Relaxed structures: P63/mmc MoS2(0001) on Fdd2 PtF4(110)

4 cells of MoS2(0001) on 1 of PtF4(110), with [1-100] along [001]; the film is strained by +4.9% and +0.6% in the plane and −0.8% along its normal. The learned potential PET-MAD placed the film on the substrate, for up to three pairs of terminations. DFT then relaxed up to 6 Å on each side of the interface, with the rest of the substrate held and the rest of the film rigid, and the same atoms of each slab alone.

The interface (48 F, 16 Mo, 12 Pt and 32 S atoms), relaxed in r2SCAN+rVV10:
108
Lattice="5.5336 0 0 0 6.659 0 0 0 57.6" pbc="T T F"
F 4.124 5.756 6.8
F 3.239 2.821 6.866
F 2.69 0.705 8.414
F 5.425 0.717 8.479
Pt 2.769 2.653 8.636
Pt 4.165 5.995 8.656
F 2.699 4.604 8.838
F 5.442 4.63 8.848
F 3.844 2.447 10.178
F 1.382 2.502 10.183
F 1.272 6.308 10.742
F 4.096 6.281 10.668
F 5.444 4.179 11.825
F 2.651 4.175 11.888
Pt 1.387 2.809 12.107
Pt 5.514 6.125 12.09
F 5.441 1.418 12.316
F 2.66 1.461 12.395
F 1.246 5.939 13.479
F 4.031 5.945 13.488
F 1.265 3.153 14.044
F 4.013 3.159 14.052
F 2.648 0.995 15.171
F 5.396 0.986 15.166
Pt 2.737 2.948 15.429
Pt 4.121 6.277 15.429
F 2.648 4.901 15.687
F 5.396 4.91 15.693
F 1.265 2.743 16.815
F 4.013 2.737 16.806
F 1.246 6.616 17.379
F 4.031 6.61 17.371
F 2.629 4.443 18.493
F 5.415 4.452 18.498
Pt 1.354 3.075 18.756
Pt 5.504 6.405 18.756
F 2.629 1.707 19.02
F 5.415 1.698 19.015
F 1.246 6.193 20.133
F 4.031 6.199 20.142
F 1.265 3.408 20.698
F 4.013 3.413 20.706
F 5.375 1.233 21.797
F 2.651 1.252 21.822
Pt 2.735 3.2 22.075
Pt 4.118 6.527 22.066
F 5.389 5.174 22.334
F 2.659 5.144 22.355
F 1.3 3.007 23.477
F 3.99 2.993 23.461
F 4.057 0.194 24.003
F 1.145 0.293 23.975
F 5.376 4.704 25.195
F 2.564 4.716 25.284
Pt 5.484 6.657 25.421
Pt 1.304 3.325 25.456
F 5.375 1.944 25.709
F 2.584 1.974 25.75
F 0.982 6.485 26.983
F 1.188 3.603 27.326
S 4.662 0.211 29.423
S 1.915 1.864 29.429
S 4.665 3.542 29.417
S 1.918 5.215 29.44
Mo 0.052 1.877 30.943
Mo 0.051 5.204 30.946
Mo 2.815 0.211 30.968
Mo 2.815 3.539 30.955
S 4.682 0.212 32.47
S 1.901 1.879 32.477
S 4.676 3.54 32.466
S 1.902 5.201 32.48
S 2.787 0.206 35.523
S 0.02 1.871 35.523
S 2.787 3.535 35.523
S 0.02 5.2 35.523
Mo 4.645 0.206 37.056
Mo 1.878 1.871 37.056
Mo 4.645 3.536 37.056
Mo 1.878 5.201 37.056
S 2.788 0.206 38.589
S 0.022 1.87 38.589
S 2.788 3.535 38.589
S 0.022 5.2 38.589
S 4.644 0.206 41.672
S 1.877 1.871 41.672
S 4.644 3.536 41.672
S 1.877 5.201 41.672
Mo 2.787 0.206 43.204
Mo 0.02 1.87 43.204
Mo 2.787 3.535 43.204
Mo 0.02 5.2 43.204
S 4.644 0.205 44.738
S 1.877 1.869 44.738
S 4.644 3.534 44.738
S 1.877 5.199 44.738
S 2.791 0.21 47.789
S 0.024 1.875 47.789
S 2.791 3.54 47.789
S 0.024 5.204 47.789
Mo 4.648 0.209 49.322
Mo 1.881 1.874 49.322
Mo 4.648 3.539 49.322
Mo 1.881 5.204 49.322
S 2.791 0.209 50.854
S 0.024 1.874 50.854
S 2.791 3.539 50.854
S 0.024 5.203 50.854

The strained slab of P63/mmc MoS2(0001) alone (16 Mo and 32 S atoms), relaxed in r2SCAN+rVV10:
48
Lattice="5.5336 0 0 0 6.659 0 0 0 34.56" pbc="T T F"
S 4.683 0.21 6.548
S 1.917 1.875 6.548
S 4.683 3.539 6.548
S 1.917 5.204 6.548
Mo 2.827 0.21 8.075
Mo 0.06 1.874 8.074
Mo 2.827 3.539 8.075
Mo 0.06 5.204 8.074
S 4.684 0.209 9.602
S 1.917 1.874 9.602
S 4.684 3.539 9.602
S 1.917 5.204 9.602
S 2.826 0.209 12.673
S 0.059 1.873 12.673
S 2.826 3.538 12.673
S 0.059 5.203 12.673
Mo 4.683 0.209 14.206
Mo 1.916 1.874 14.206
Mo 4.683 3.539 14.206
Mo 1.916 5.204 14.206
S 2.827 0.208 15.739
S 0.06 1.873 15.739
S 2.827 3.538 15.739
S 0.06 5.203 15.739
S 4.683 0.209 18.822
S 1.916 1.874 18.822
S 4.683 3.539 18.822
S 1.916 5.204 18.822
Mo 2.825 0.209 20.354
Mo 0.059 1.873 20.354
Mo 2.825 3.538 20.354
Mo 0.059 5.203 20.354
S 4.682 0.208 21.887
S 1.915 1.872 21.887
S 4.682 3.537 21.887
S 1.915 5.202 21.887
S 2.829 0.213 24.939
S 0.062 1.878 24.939
S 2.829 3.542 24.939
S 0.062 5.207 24.939
Mo 4.687 0.212 26.472
Mo 1.92 1.877 26.472
Mo 4.687 3.542 26.472
Mo 1.92 5.206 26.472
S 2.83 0.212 28.004
S 0.063 1.877 28.004
S 2.83 3.542 28.004
S 0.063 5.206 28.004
